Relaxed structures from a DFT study of an adlayer of CHC on Si-terminated TiSi(210) (axes b < c < a)

They can include metastable forms and reference structures, such as a clean host or a free molecule. Learned potentials proposed many of the starting structures, and made any amorphous part.

A slab (C14H7Si32Ti32), relaxed in rev-vdW-DF2 with the first 36 atoms held:
85
Lattice="10.9641 0 0 -4.5495 8.8918 0 0 0 27.5" pbc="T T F"
Si -0.157 1.901 6
Si 4.657 3.206 6
Si -2.432 6.347 6
Si 2.382 7.652 6
Ti 2.087 3.151 6.142
Ti 6.984 4.295 6.142
Ti -0.188 7.597 6.142
Ti 4.709 8.741 6.142
Ti 1.447 0.019 6.636
Ti 6.344 1.162 6.636
Ti -0.828 4.465 6.636
Ti 4.069 5.608 6.636
Si 3.774 1.107 6.778
Si 8.588 2.413 6.778
Si 1.499 5.553 6.778
Si 6.313 6.859 6.778
Si 8.401 0.67 8.426
Si 2.251 1.975 8.426
Si 6.126 5.116 8.426
Si -0.024 6.421 8.426
Ti -0.319 1.92 8.568
Ti 4.578 3.064 8.568
Ti -2.594 6.366 8.568
Ti 2.303 7.51 8.568
Ti 7.73 3.234 9.062
Ti 1.663 4.377 9.062
Ti 5.455 7.68 9.062
Ti -0.612 8.823 9.062
Si 6.182 1.181 9.204
Si -0.907 4.322 9.204
Si 3.907 5.627 9.204
Si -3.182 8.768 9.204
Si -0.155 0.744 10.852
Si 3.72 3.885 10.852
Si -2.43 5.19 10.852
Si 1.445 8.331 10.852
Ti 8.256 0.674 11.003
Ti 2.175 1.825 10.997
Ti 5.946 5.092 11.032
Ti -0.082 6.262 11.041
Ti 5.287 1.986 11.472
Ti -0.757 3.146 11.461
Si 7.617 3.085 11.595
Si 1.512 4.356 11.634
Ti 3.019 6.473 11.607
Si 5.374 7.508 11.599
Ti -3.03 7.577 11.587
Si -0.774 8.793 11.568
Ti -0.134 0.54 13.333
Si 1.287 2.613 13.299
Si -1.036 7.051 13.305
Si 3.934 8.464 13.327
Ti 3.501 3.877 13.434
Si 6.208 3.942 13.396
Ti -2.362 4.959 13.407
Ti 1.136 8.391 13.482
Ti 2.933 0.808 13.723
Ti 7.761 1.862 13.791
Ti 0.7 5.098 13.934
Ti 5.345 6.268 13.851
Si 5.327 1.905 14.192
Si -0.895 2.772 14.193
Si 2.725 6.648 14.431
C 7.452 6.284 14.601
C 5.331 8.058 14.728
C -0.448 8.224 14.762
C 6.877 5.053 14.905
C 7.265 0.38 14.997
C 2.354 4.925 15.028
C 3.893 2.425 15.075
Si -3.204 8.025 15.087
C 2.569 2.363 15.173
C -0.995 4.212 15.197
C 3.74 5.228 15.204
C -0.921 5.498 15.38
C 2.295 8.095 15.54
C 6.136 8.783 15.593
C -1.476 8.469 15.672
H 6.763 4.566 15.886
H 1.877 2.636 15.976
H -1.174 6.231 16.144
H 4.255 5.136 16.174
H 10.386 0.638 16.333
H 1.771 7.983 16.496
H 3.275 0.106 16.616

A slab (C14H7Si32Ti32), relaxed in rev-vdW-DF2 with the first 36 atoms held:
85
Lattice="10.9641 0 0 -4.5495 8.8918 0 0 0 27.5" pbc="T T F"
Si -0.157 1.901 6
Si 4.657 3.206 6
Si -2.432 6.347 6
Si 2.382 7.652 6
Ti 2.087 3.151 6.142
Ti 6.984 4.295 6.142
Ti -0.188 7.597 6.142
Ti 4.709 8.741 6.142
Ti 1.447 0.019 6.636
Ti 6.344 1.162 6.636
Ti -0.828 4.465 6.636
Ti 4.069 5.608 6.636
Si 3.774 1.107 6.778
Si 8.588 2.413 6.778
Si 1.499 5.553 6.778
Si 6.313 6.859 6.778
Si 8.401 0.67 8.426
Si 2.251 1.975 8.426
Si 6.126 5.116 8.426
Si -0.024 6.421 8.426
Ti -0.319 1.92 8.568
Ti 4.578 3.064 8.568
Ti -2.594 6.366 8.568
Ti 2.303 7.51 8.568
Ti 7.73 3.234 9.062
Ti 1.663 4.377 9.062
Ti 5.455 7.68 9.062
Ti -0.612 8.823 9.062
Si 6.182 1.181 9.204
Si -0.907 4.322 9.204
Si 3.907 5.627 9.204
Si -3.182 8.768 9.204
Si -0.155 0.744 10.852
Si 3.72 3.885 10.852
Si -2.43 5.19 10.852
Si 1.445 8.331 10.852
Ti 5.965 5.142 10.964
Ti -0.117 6.27 11.042
Ti 8.218 0.651 11.065
Ti 2.166 1.847 11.088
Ti 5.314 2.002 11.437
Ti 3.056 6.433 11.525
Ti -3.037 7.585 11.527
Si 7.671 3.051 11.599
Ti -0.736 3.162 11.574
Si 1.499 4.388 11.604
Si 5.362 7.56 11.611
Si -0.766 8.818 11.624
Si 6.132 3.854 13.158
Ti 3.567 4.06 13.3
Ti 8.375 5.031 13.38
Si -0.953 7.085 13.359
Si 3.932 8.397 13.402
Ti -0.119 0.697 13.479
Si 1.385 2.758 13.484
Ti 1.252 8.468 13.46
Ti 5.625 6.269 13.783
Ti 3.099 0.868 13.854
Ti 7.697 1.849 13.89
Ti 0.677 5.234 13.874
Si -3.197 7.565 14.205
Si 3.054 6.315 14.301
Si -1.066 3.414 14.44
Si 5.067 2.6 14.803
C 4.756 0.772 14.896
C 9.545 1.764 14.906
C 9.107 0.466 14.999
C 1.539 6.94 14.973
C 0.183 7.036 15.039
C 1.369 0.178 15.093
C 1.431 1.521 15.142
C 4.429 5.193 15.058
C 7.211 5.918 15.059
C 6.146 1.018 15.191
C 8.242 5.228 15.523
C 4.225 3.979 15.7
C 0.162 4.302 15.8
H -0.414 7.304 15.92
H 4.462 8.771 15.925
H 1.232 2.164 16.005
H 6.54 0.787 16.197
H 3.436 3.801 16.443
H -2.228 5.125 16.492
C 0.237 4.229 17.03
H 0.322 4.144 18.096

A slab (C16H8Si32Ti32), relaxed in rev-vdW-DF2 with the first 36 atoms held:
88
Lattice="10.9641 0 0 -4.5495 8.8918 0 0 0 27.5" pbc="T T F"
Si -0.157 1.901 6
Si 4.657 3.206 6
Si -2.432 6.347 6
Si 2.382 7.652 6
Ti 2.087 3.151 6.142
Ti 6.984 4.295 6.142
Ti -0.188 7.597 6.142
Ti 4.709 8.741 6.142
Ti 1.447 0.019 6.636
Ti 6.344 1.162 6.636
Ti -0.828 4.465 6.636
Ti 4.069 5.608 6.636
Si 3.774 1.107 6.778
Si 8.588 2.413 6.778
Si 1.499 5.553 6.778
Si 6.313 6.859 6.778
Si 8.401 0.67 8.426
Si 2.251 1.975 8.426
Si 6.126 5.116 8.426
Si -0.024 6.421 8.426
Ti -0.319 1.92 8.568
Ti 4.578 3.064 8.568
Ti -2.594 6.366 8.568
Ti 2.303 7.51 8.568
Ti 7.73 3.234 9.062
Ti 1.663 4.377 9.062
Ti 5.455 7.68 9.062
Ti -0.612 8.823 9.062
Si 6.182 1.181 9.204
Si -0.907 4.322 9.204
Si 3.907 5.627 9.204
Si -3.182 8.768 9.204
Si -0.155 0.744 10.852
Si 3.72 3.885 10.852
Si -2.43 5.19 10.852
Si 1.445 8.331 10.852
Ti 8.249 0.685 10.995
Ti 2.169 1.825 11.005
Ti 5.937 5.082 11.011
Ti -0.082 6.258 11.01
Ti 5.272 1.965 11.479
Ti -0.75 3.132 11.5
Si -0.837 8.745 11.539
Si 7.628 3.077 11.64
Si 1.511 4.354 11.619
Ti 3.008 6.479 11.613
Si 5.337 7.523 11.568
Ti -3.144 7.434 12.071
Si 1.263 2.644 13.331
Si -0.935 7.032 13.266
Si 3.901 8.494 13.299
Ti -0.221 0.645 13.354
Ti 3.515 3.868 13.431
Si 6.222 3.963 13.404
Ti -2.255 4.93 13.354
Ti 1.158 8.388 13.456
Ti 2.977 0.81 13.722
Ti 5.324 6.316 13.787
Ti 7.805 1.891 13.949
Ti 0.82 5.122 13.94
Si 5.349 1.927 14.187
C 7.466 6.477 14.151
Si 2.79 6.666 14.449
Si -0.93 2.809 14.621
C 6.968 5.236 14.678
C 5.263 8.109 14.682
C -0.427 8.15 14.744
C 7.205 0.321 14.947
C -1.09 4.755 14.955
C 2.444 4.931 15.02
Si -3.182 8.067 15.002
C 3.919 2.401 15.099
C 2.602 2.322 15.214
C 3.817 5.22 15.207
C 6.144 8.774 15.53
C 2.262 8.061 15.552
C -1.465 8.391 15.641
H 6.999 4.939 15.734
C -0.186 4.175 15.768
C 8.378 2.388 15.958
H 1.907 2.597 16.01
H 4.36 5.152 16.162
H 10.435 0.57 16.344
H 1.676 7.99 16.474
H -1.279 8.881 16.608
H 0.122 4.211 16.81
C 8.462 2.502 17.185
H 8.521 2.619 18.249

A slab (C16H8Si32Ti32), relaxed in rev-vdW-DF2 with the first 36 atoms held:
88
Lattice="10.9641 0 0 -4.5495 8.8918 0 0 0 27.5" pbc="T T F"
Si -0.157 1.901 6
Si 4.657 3.206 6
Si -2.432 6.347 6
Si 2.382 7.652 6
Ti 2.087 3.151 6.142
Ti 6.984 4.295 6.142
Ti -0.188 7.597 6.142
Ti 4.709 8.741 6.142
Ti 1.447 0.019 6.636
Ti 6.344 1.162 6.636
Ti -0.828 4.465 6.636
Ti 4.069 5.608 6.636
Si 3.774 1.107 6.778
Si 8.588 2.413 6.778
Si 1.499 5.553 6.778
Si 6.313 6.859 6.778
Si 8.401 0.67 8.426
Si 2.251 1.975 8.426
Si 6.126 5.116 8.426
Si -0.024 6.421 8.426
Ti -0.319 1.92 8.568
Ti 4.578 3.064 8.568
Ti -2.594 6.366 8.568
Ti 2.303 7.51 8.568
Ti 7.73 3.234 9.062
Ti 1.663 4.377 9.062
Ti 5.455 7.68 9.062
Ti -0.612 8.823 9.062
Si 6.182 1.181 9.204
Si -0.907 4.322 9.204
Si 3.907 5.627 9.204
Si -3.182 8.768 9.204
Si -0.155 0.744 10.852
Si 3.72 3.885 10.852
Si -2.43 5.19 10.852
Si 1.445 8.331 10.852
Ti 8.231 0.705 10.986
Ti 2.154 1.837 11.012
Ti 5.923 5.084 11.047
Ti -0.087 6.267 11.062
Ti 5.313 2 11.485
Ti -0.759 3.142 11.452
Ti 3.025 6.448 11.479
Si -0.791 8.788 11.547
Si 7.629 3.111 11.634
Si 5.335 7.524 11.565
Si 1.509 4.37 11.658
Ti -3.125 7.455 12.01
Si 3.863 8.412 13.232
Ti -0.195 0.63 13.318
Si -0.896 7.091 13.344
Si 1.38 2.657 13.418
Ti 3.57 4.095 13.433
Ti -2.205 4.966 13.371
Ti 1.214 8.567 13.477
Si 6.304 3.955 13.554
Ti 3.007 0.852 13.664
Ti 7.822 1.849 13.785
Ti 5.41 6.383 13.807
Ti 0.783 5.216 13.959
C 7.563 6.596 14.138
Si -0.848 2.854 14.198
C 4.045 2.443 14.671
C 7.072 5.352 14.688
C 5.153 8.239 14.662
C -0.458 8.321 14.727
Si 2.697 6.99 14.762
C 2.702 2.528 14.975
C 2.459 5.146 14.981
Si -3.189 8.178 15.045
C 6.795 0.826 15.199
C -0.939 4.299 15.196
C 3.843 5.481 15.17
Si 5.732 2.371 15.33
C -0.846 5.592 15.367
C 6.097 8.815 15.524
C -1.473 8.592 15.65
H 7.119 5.113 15.76
C 2.029 8.454 15.751
H 2.229 2.746 15.943
H -1.157 6.323 16.114
H 4.339 5.386 16.153
H 10.427 0.679 16.288
H 3.265 0.278 16.568
H 1.367 8.257 16.604
C 5.894 3.184 16.964
C 5.999 3.693 18.067
H 6.097 4.136 19.039

A slab (C16H8Si32Ti32), relaxed in rev-vdW-DF2 with the first 36 atoms held:
88
Lattice="10.9641 0 0 -4.5495 8.8918 0 0 0 27.5" pbc="T T F"
Si -0.157 1.901 6
Si 4.657 3.206 6
Si -2.432 6.347 6
Si 2.382 7.652 6
Ti 2.087 3.151 6.142
Ti 6.984 4.295 6.142
Ti -0.188 7.597 6.142
Ti 4.709 8.741 6.142
Ti 1.447 0.019 6.636
Ti 6.344 1.162 6.636
Ti -0.828 4.465 6.636
Ti 4.069 5.608 6.636
Si 3.774 1.107 6.778
Si 8.588 2.413 6.778
Si 1.499 5.553 6.778
Si 6.313 6.859 6.778
Si 8.401 0.67 8.426
Si 2.251 1.975 8.426
Si 6.126 5.116 8.426
Si -0.024 6.421 8.426
Ti -0.319 1.92 8.568
Ti 4.578 3.064 8.568
Ti -2.594 6.366 8.568
Ti 2.303 7.51 8.568
Ti 7.73 3.234 9.062
Ti 1.663 4.377 9.062
Ti 5.455 7.68 9.062
Ti -0.612 8.823 9.062
Si 6.182 1.181 9.204
Si -0.907 4.322 9.204
Si 3.907 5.627 9.204
Si -3.182 8.768 9.204
Si -0.155 0.744 10.852
Si 3.72 3.885 10.852
Si -2.43 5.19 10.852
Si 1.445 8.331 10.852
Ti 8.225 0.695 10.985
Ti 2.143 1.838 11.04
Ti 5.924 5.088 11.026
Ti -0.079 6.261 11.012
Ti 5.318 1.998 11.474
Ti -0.766 3.139 11.459
Ti 3.002 6.44 11.51
Si 7.622 3.103 11.64
Si 1.482 4.341 11.619
Si 5.346 7.532 11.553
Si -0.78 8.805 11.571
Ti -3.138 7.486 12.089
Si 3.844 8.396 13.213
Si -0.874 7.069 13.261
Ti -0.308 0.66 13.408
Si 1.337 2.666 13.437
Ti 3.56 4.122 13.351
Ti -2.245 4.956 13.372
Si 6.25 3.965 13.526
Ti 1.343 8.377 13.638
Ti 5.305 6.325 13.736
C 2.878 6.512 13.661
Ti 3.075 0.864 13.752
Ti 7.781 1.846 13.832
Ti 0.979 5.396 13.895
C 7.485 6.608 14.071
Si -0.928 2.98 14.175
C 3.918 2.551 14.691
C 6.997 5.398 14.664
C -0.446 8.152 14.735
C 3.389 5.85 14.912
C 4.97 8.184 14.893
C 2.555 2.67 14.951
C -0.938 4.837 14.958
Si -3.194 8.151 15.003
C 6.607 1.001 15.256
Si 5.591 2.516 15.359
H 2.783 5.094 15.46
C 6.125 8.78 15.521
Si 3.392 7.579 15.646
C -1.477 8.491 15.63
H 7.039 5.183 15.739
C 0.102 4.902 15.773
H 2.091 2.845 15.935
C 1.901 8.643 15.888
H 10.545 0.6 16.345
H 3.263 0.114 16.582
H 1.19 8.424 16.691
H 0.281 4.636 16.817
C 5.721 3.395 16.964
C 5.773 3.96 18.043
H 5.828 4.454 18.992

A slab (C16H8Si32Ti32), relaxed in rev-vdW-DF2 with the first 36 atoms held:
88
Lattice="10.9641 0 0 -4.5495 8.8918 0 0 0 27.5" pbc="T T F"
Si -0.157 1.901 6
Si 4.657 3.206 6
Si -2.432 6.347 6
Si 2.382 7.652 6
Ti 2.087 3.151 6.142
Ti 6.984 4.295 6.142
Ti -0.188 7.597 6.142
Ti 4.709 8.741 6.142
Ti 1.447 0.019 6.636
Ti 6.344 1.162 6.636
Ti -0.828 4.465 6.636
Ti 4.069 5.608 6.636
Si 3.774 1.107 6.778
Si 8.588 2.413 6.778
Si 1.499 5.553 6.778
Si 6.313 6.859 6.778
Si 8.401 0.67 8.426
Si 2.251 1.975 8.426
Si 6.126 5.116 8.426
Si -0.024 6.421 8.426
Ti -0.319 1.92 8.568
Ti 4.578 3.064 8.568
Ti -2.594 6.366 8.568
Ti 2.303 7.51 8.568
Ti 7.73 3.234 9.062
Ti 1.663 4.377 9.062
Ti 5.455 7.68 9.062
Ti -0.612 8.823 9.062
Si 6.182 1.181 9.204
Si -0.907 4.322 9.204
Si 3.907 5.627 9.204
Si -3.182 8.768 9.204
Si -0.155 0.744 10.852
Si 3.72 3.885 10.852
Si -2.43 5.19 10.852
Si 1.445 8.331 10.852
Ti 8.256 0.678 10.997
Ti 2.168 1.83 11.011
Ti 5.953 5.094 11.033
Ti -0.077 6.256 11.001
Ti 5.281 1.964 11.48
Ti -0.755 3.143 11.503
Ti -3.039 7.588 11.528
Si -0.788 8.787 11.549
Si 7.622 3.074 11.635
Si 1.519 4.364 11.631
Ti 3.019 6.485 11.612
Si 5.375 7.52 11.608
Si -1.109 7.03 13.213
Si 1.24 2.639 13.332
Si 3.914 8.488 13.337
Ti -0.161 0.585 13.361
Si 6.172 3.91 13.404
Ti -2.431 4.961 13.393
Ti 1.118 8.29 13.431
Ti 3.473 3.795 13.471
Ti 2.91 0.75 13.72
Ti 5.321 6.274 13.847
Ti 7.803 1.894 13.938
Ti 0.751 5.151 13.907
Si 5.332 1.833 14.184
Si -0.928 2.84 14.525
Si 2.694 6.652 14.481
C 7.415 6.273 14.688
C -0.483 8.07 14.717
C 5.345 8.074 14.751
C 7.164 0.33 14.918
C -1.159 4.757 14.874
C 3.958 5.314 14.917
C 6.834 5.082 14.976
C 3.889 2.336 15.068
Si -3.226 8.02 15.118
C 2.562 2.295 15.175
C 2.62 4.933 15.234
C 2.234 8.081 15.557
C 6.13 8.811 15.623
C -0.159 4.276 15.658
C -1.466 8.354 15.661
C 8.432 2.372 15.928
H 6.677 4.557 15.926
H 1.865 2.513 15.986
H 2.38 4.594 16.249
H 10.362 0.662 16.363
H 1.641 8.037 16.477
H -1.21 8.864 16.603
H -0.031 4.198 16.742
C 8.544 2.483 17.153
H 8.628 2.599 18.216

A slab (C18H9Si32Ti32), relaxed in rev-vdW-DF2 with the first 36 atoms held:
91
Lattice="10.9641 0 0 -4.5495 8.8918 0 0 0 27.5" pbc="T T F"
Si -0.157 1.901 6
Si 4.657 3.206 6
Si -2.432 6.347 6
Si 2.382 7.652 6
Ti 2.087 3.151 6.142
Ti 6.984 4.295 6.142
Ti -0.188 7.597 6.142
Ti 4.709 8.741 6.142
Ti 1.447 0.019 6.636
Ti 6.344 1.162 6.636
Ti -0.828 4.465 6.636
Ti 4.069 5.608 6.636
Si 3.774 1.107 6.778
Si 8.588 2.413 6.778
Si 1.499 5.553 6.778
Si 6.313 6.859 6.778
Si 8.401 0.67 8.426
Si 2.251 1.975 8.426
Si 6.126 5.116 8.426
Si -0.024 6.421 8.426
Ti -0.319 1.92 8.568
Ti 4.578 3.064 8.568
Ti -2.594 6.366 8.568
Ti 2.303 7.51 8.568
Ti 7.73 3.234 9.062
Ti 1.663 4.377 9.062
Ti 5.455 7.68 9.062
Ti -0.612 8.823 9.062
Si 6.182 1.181 9.204
Si -0.907 4.322 9.204
Si 3.907 5.627 9.204
Si -3.182 8.768 9.204
Si -0.155 0.744 10.852
Si 3.72 3.885 10.852
Si -2.43 5.19 10.852
Si 1.445 8.331 10.852
Ti -0.035 6.258 10.935
Ti 8.241 0.694 10.965
Ti 2.151 1.848 11.034
Ti 5.961 5.151 10.999
Ti 5.287 1.956 11.431
Ti -0.78 3.145 11.494
Ti 3.02 6.433 11.48
Si -0.782 8.806 11.528
Si 7.618 3.085 11.611
Ti -3.062 7.586 11.602
Si 1.493 4.355 11.669
Si 5.357 7.507 11.671
Si 5.886 3.749 13.099
Si -1.054 6.939 13.067
Si 3.814 8.421 13.166
Si 1.342 2.591 13.45
Ti -0.285 0.566 13.498
Ti 3.421 3.956 13.481
Ti 1.105 8.415 13.478
Ti 8.246 4.945 13.557
Ti 2.975 0.708 13.714
Ti 0.729 5.3 13.942
Ti 7.767 1.919 13.988
Si -0.849 3.182 14.131
Ti 5.46 6.236 14.07
Si -3.134 7.593 14.31
Si 2.708 6.911 14.623
C -0.502 7.945 14.635
C 4.058 2.318 14.762
C 6.743 3.664 14.826
C 3.902 5.454 14.93
C 2.692 2.383 15.015
C -1.341 4.864 14.994
C 9.684 1.599 15.12
C 6.629 0.697 15.246
C 6.177 8.122 15.221
C 6.816 4.977 15.307
C 2.554 5.109 15.259
C -1.68 8.075 15.392
Si 5.67 2.244 15.638
C -0.228 4.532 15.674
C 2.036 8.29 15.723
C 8.697 1.693 15.958
H 2.176 2.583 15.963
C 5.637 7.346 16.075
H 2.338 4.711 16.262
H 7.062 5.178 16.359
H -1.733 8.395 16.442
H 1.394 7.996 16.568
H -0.036 4.238 16.712
H 8.419 1.684 17.008
H 5.314 7.065 17.066
C 5.622 2.633 17.426
C 5.579 2.867 18.62
H 5.538 3.072 19.671

A slab (C18H9Si32Ti32), relaxed in rev-vdW-DF2 with the first 36 atoms held:
91
Lattice="10.9641 0 0 -4.5495 8.8918 0 0 0 27.5" pbc="T T F"
Si -0.157 1.901 6
Si 4.657 3.206 6
Si -2.432 6.347 6
Si 2.382 7.652 6
Ti 2.087 3.151 6.142
Ti 6.984 4.295 6.142
Ti -0.188 7.597 6.142
Ti 4.709 8.741 6.142
Ti 1.447 0.019 6.636
Ti 6.344 1.162 6.636
Ti -0.828 4.465 6.636
Ti 4.069 5.608 6.636
Si 3.774 1.107 6.778
Si 8.588 2.413 6.778
Si 1.499 5.553 6.778
Si 6.313 6.859 6.778
Si 8.401 0.67 8.426
Si 2.251 1.975 8.426
Si 6.126 5.116 8.426
Si -0.024 6.421 8.426
Ti -0.319 1.92 8.568
Ti 4.578 3.064 8.568
Ti -2.594 6.366 8.568
Ti 2.303 7.51 8.568
Ti 7.73 3.234 9.062
Ti 1.663 4.377 9.062
Ti 5.455 7.68 9.062
Ti -0.612 8.823 9.062
Si 6.182 1.181 9.204
Si -0.907 4.322 9.204
Si 3.907 5.627 9.204
Si -3.182 8.768 9.204
Si -0.155 0.744 10.852
Si 3.72 3.885 10.852
Si -2.43 5.19 10.852
Si 1.445 8.331 10.852
Ti 8.245 0.691 10.983
Ti 2.158 1.858 10.992
Ti 5.961 5.14 11.01
Ti -0.052 6.265 10.953
Ti 5.305 1.97 11.411
Ti -0.789 3.147 11.468
Ti 3.015 6.429 11.502
Si 7.615 3.089 11.595
Si 1.496 4.356 11.648
Ti -3.045 7.595 11.59
Si -0.781 8.842 11.551
Si 5.367 7.504 11.674
Si 5.91 3.714 13.131
Si -1.024 6.99 13.102
Si 3.819 8.386 13.182
Si 1.204 2.615 13.355
Ti 10.643 0.516 13.547
Ti 3.416 3.843 13.499
Ti 8.272 5.002 13.51
Ti 1.111 8.451 13.491
Ti 2.949 0.849 13.718
Ti 7.836 1.899 13.921
Ti 0.768 5.256 13.938
Ti 5.482 6.192 14.044
Si -0.919 3.347 14.069
Si -3.082 7.616 14.309
Si 2.699 6.859 14.601
C -0.523 8.08 14.628
C 6.878 3.64 14.813
C 4.204 2.298 14.934
C 3.91 5.388 14.872
C -1.25 5.088 14.99
C 6.728 0.673 15.214
C 9.755 2.037 15.232
C 2.565 5.043 15.231
C 6.217 8.017 15.21
C 2.914 2.226 15.292
C 6.897 4.976 15.264
C -1.679 8.194 15.402
C 9.022 1.043 15.587
Si 5.882 2.255 15.709
C 2.031 8.26 15.666
C -0.226 5.307 15.794
C 5.764 7.159 16.046
H 2.348 2.463 16.2
H 2.37 4.686 16.255
H 7.197 5.182 16.302
H 8.882 0.316 16.376
H -1.729 8.52 16.45
H 1.384 7.993 16.512
H -0.079 5.468 16.863
H 5.536 6.834 17.052
C 5.903 2.62 17.498
C 5.888 2.838 18.695
H 5.878 3.028 19.749

A slab (C18H9Si32Ti32), relaxed in rev-vdW-DF2 with the first 36 atoms held:
91
Lattice="10.9641 0 0 -4.5495 8.8918 0 0 0 27.5" pbc="T T F"
Si -0.157 1.901 6
Si 4.657 3.206 6
Si -2.432 6.347 6
Si 2.382 7.652 6
Ti 2.087 3.151 6.142
Ti 6.984 4.295 6.142
Ti -0.188 7.597 6.142
Ti 4.709 8.741 6.142
Ti 1.447 0.019 6.636
Ti 6.344 1.162 6.636
Ti -0.828 4.465 6.636
Ti 4.069 5.608 6.636
Si 3.774 1.107 6.778
Si 8.588 2.413 6.778
Si 1.499 5.553 6.778
Si 6.313 6.859 6.778
Si 8.401 0.67 8.426
Si 2.251 1.975 8.426
Si 6.126 5.116 8.426
Si -0.024 6.421 8.426
Ti -0.319 1.92 8.568
Ti 4.578 3.064 8.568
Ti -2.594 6.366 8.568
Ti 2.303 7.51 8.568
Ti 7.73 3.234 9.062
Ti 1.663 4.377 9.062
Ti 5.455 7.68 9.062
Ti -0.612 8.823 9.062
Si 6.182 1.181 9.204
Si -0.907 4.322 9.204
Si 3.907 5.627 9.204
Si -3.182 8.768 9.204
Si -0.155 0.744 10.852
Si 3.72 3.885 10.852
Si -2.43 5.19 10.852
Si 1.445 8.331 10.852
Ti -0.035 6.258 10.935
Ti 8.241 0.694 10.965
Ti 2.151 1.848 11.033
Ti 5.96 5.151 10.999
Ti 5.286 1.956 11.431
Ti -0.78 3.145 11.494
Ti 3.02 6.432 11.479
Si -0.782 8.806 11.528
Si 7.617 3.085 11.612
Ti -3.062 7.586 11.601
Si 1.493 4.355 11.668
Si 5.356 7.507 11.67
Si 5.885 3.749 13.099
Si -1.055 6.938 13.067
Si 3.813 8.42 13.166
Si 1.34 2.591 13.45
Ti -0.286 0.565 13.498
Ti 3.42 3.955 13.48
Ti 1.104 8.415 13.479
Ti 8.245 4.945 13.558
Ti 2.973 0.707 13.713
Ti 0.728 5.299 13.942
Ti 7.766 1.919 13.988
Si -0.85 3.181 14.132
Ti 5.459 6.236 14.07
Si -3.135 7.592 14.31
Si 2.707 6.911 14.624
C -0.504 7.945 14.635
C 4.056 2.316 14.758
C 6.741 3.663 14.826
C 3.901 5.454 14.929
C 2.691 2.382 15.013
C -1.342 4.864 14.995
C 9.681 1.599 15.12
C 6.628 0.697 15.247
C 6.176 8.122 15.221
C 6.815 4.976 15.307
C 2.553 5.109 15.258
C -1.681 8.075 15.391
Si 5.667 2.243 15.637
C -0.229 4.531 15.674
C 2.034 8.29 15.724
C 8.693 1.687 15.957
H 2.177 2.581 15.962
C 5.637 7.345 16.074
H 2.338 4.71 16.261
H 7.06 5.178 16.36
H -1.734 8.396 16.441
H 1.393 7.995 16.569
H -0.038 4.237 16.712
H 8.415 1.671 17.007
H 5.314 7.064 17.065
C 5.601 2.631 17.424
C 5.531 2.86 18.618
H 5.464 3.06 19.669

A slab (C18H9Si32Ti32), relaxed in rev-vdW-DF2 with the first 36 atoms held:
91
Lattice="10.9641 0 0 -4.5495 8.8918 0 0 0 27.5" pbc="T T F"
Si -0.157 1.901 6
Si 4.657 3.206 6
Si -2.432 6.347 6
Si 2.382 7.652 6
Ti 2.087 3.151 6.142
Ti 6.984 4.295 6.142
Ti -0.188 7.597 6.142
Ti 4.709 8.741 6.142
Ti 1.447 0.019 6.636
Ti 6.344 1.162 6.636
Ti -0.828 4.465 6.636
Ti 4.069 5.608 6.636
Si 3.774 1.107 6.778
Si 8.588 2.413 6.778
Si 1.499 5.553 6.778
Si 6.313 6.859 6.778
Si 8.401 0.67 8.426
Si 2.251 1.975 8.426
Si 6.126 5.116 8.426
Si -0.024 6.421 8.426
Ti -0.319 1.92 8.568
Ti 4.578 3.064 8.568
Ti -2.594 6.366 8.568
Ti 2.303 7.51 8.568
Ti 7.73 3.234 9.062
Ti 1.663 4.377 9.062
Ti 5.455 7.68 9.062
Ti -0.612 8.823 9.062
Si 6.182 1.181 9.204
Si -0.907 4.322 9.204
Si 3.907 5.627 9.204
Si -3.182 8.768 9.204
Si -0.155 0.744 10.852
Si 3.72 3.885 10.852
Si -2.43 5.19 10.852
Si 1.445 8.331 10.852
Ti 8.227 0.723 10.978
Ti 2.147 1.846 11.027
Ti 5.929 5.08 11.029
Ti -0.079 6.277 11.025
Ti 5.312 1.997 11.446
Ti 3.045 6.447 11.437
Ti -0.766 3.135 11.459
Si 5.324 7.547 11.549
Si 1.512 4.394 11.646
Si -0.793 8.818 11.573
Si 7.621 3.096 11.658
Ti -3.15 7.482 11.97
Si 3.72 8.325 13.172
Ti -2.221 4.987 13.304
Si -0.937 7.097 13.26
Si 1.354 2.696 13.385
Ti 3.607 4.054 13.429
Ti 10.514 0.69 13.541
Si 6.298 3.92 13.539
Ti 1.192 8.488 13.582
Ti 2.938 0.836 13.732
Ti 5.485 6.314 13.675
Ti 7.757 1.821 13.944
Ti 1.001 5.422 13.96
C 7.534 6.575 14.037
Si -0.799 3.191 14.062
C 7.103 5.33 14.636
C -0.583 8.185 14.744
C 3.849 2.438 14.807
C 2.873 5.538 14.878
C 4.753 7.893 14.865
C 2.501 2.572 15.013
C -0.911 4.904 14.96
Si -3.331 8.138 14.952
C 4.181 5.203 15.106
C 9.657 1.743 15.154
Si 2.943 7.402 15.242
C 6.476 0.93 15.28
Si 5.544 2.51 15.407
C -1.622 8.471 15.643
C 5.867 8.478 15.565
H 7.174 5.122 15.711
C 8.621 2.142 15.863
H 1.975 2.852 15.939
C 0.017 5.186 15.851
C 1.741 8.604 15.927
H 4.751 5.312 16.034
H 3.103 0.11 16.591
H 5.723 8.859 16.584
H 1.002 8.394 16.706
H 8.374 2.407 16.891
H 0.147 5.179 16.933
C 5.763 3.297 17.054
C 5.934 3.776 18.163
H 6.074 4.198 19.138
